Relaxed point defects in Nb2C (P-3m1)

Each is one defect in a periodic cell, named by the atoms that it adds and removes. Nearby atoms may have rearranged, and its site needn't be the most stable one. Unless it was free, the lattice is the bulk crystal's, which may come from another functional.

Yb in place of one Nb atom (C18Nb35Yb, net moment 0.7 μB), relaxed in r2SCAN:
54
Lattice="-9.3998 0 0 4.6999 -8.1405 0 0 0 9.9658" pbc="T T T"
Nb -1.557 -6.332 1.234
Nb 1.557 -6.332 1.234
Nb -6.271 -3.61 1.234
Nb -3.129 -3.61 1.234
Nb 0 -3.618 1.248
Nb -7.829 -0.912 1.234
Nb -4.7 -0.904 1.236
Nb -1.571 -0.912 1.234
Yb -4.7 -6.331 1.389
Nb 0 -7.233 3.733
Nb -1.581 -4.531 3.719
Nb 1.581 -4.531 3.719
Nb -6.269 -1.81 3.733
Nb -3.131 -1.81 3.733
Nb 0 -1.792 3.719
Nb -3.102 -7.254 3.787
Nb 3.102 -7.254 3.787
Nb -4.7 -4.486 3.787
C -4.7 -8.138 5.006
C -6.265 -5.428 5.006
C -3.135 -5.428 5.006
C 0 -5.424 4.971
C -4.7 -2.71 4.994
C -1.564 -2.715 4.971
C 1.564 -2.715 4.971
C -6.264 -0.002 4.994
C -3.136 -0.002 4.994
Nb -4.7 -6.331 6.241
Nb -1.561 -6.326 6.236
Nb 1.561 -6.326 6.236
Nb -6.274 -3.616 6.236
Nb -3.126 -3.616 6.236
Nb 0 -3.618 6.198
Nb -7.835 -0.912 6.236
Nb -4.7 -0.904 6.231
Nb -1.565 -0.912 6.236
Nb -3.145 -7.229 8.723
Nb 0 -7.238 8.714
Nb 3.145 -7.229 8.723
Nb -4.7 -4.536 8.723
Nb -1.552 -4.514 8.697
Nb 1.552 -4.514 8.697
Nb -6.265 -1.808 8.714
Nb -3.135 -1.808 8.714
Nb 0 -1.825 8.697
C -3.078 -5.395 9.926
C 3.078 -5.395 9.926
C 0 -0.064 9.926
C 0 -5.427 9.956
C -4.7 -2.713 9.961
C -1.567 -2.713 9.956
C 1.567 -2.713 9.956
C -6.266 0 9.961
C -3.134 0 9.961
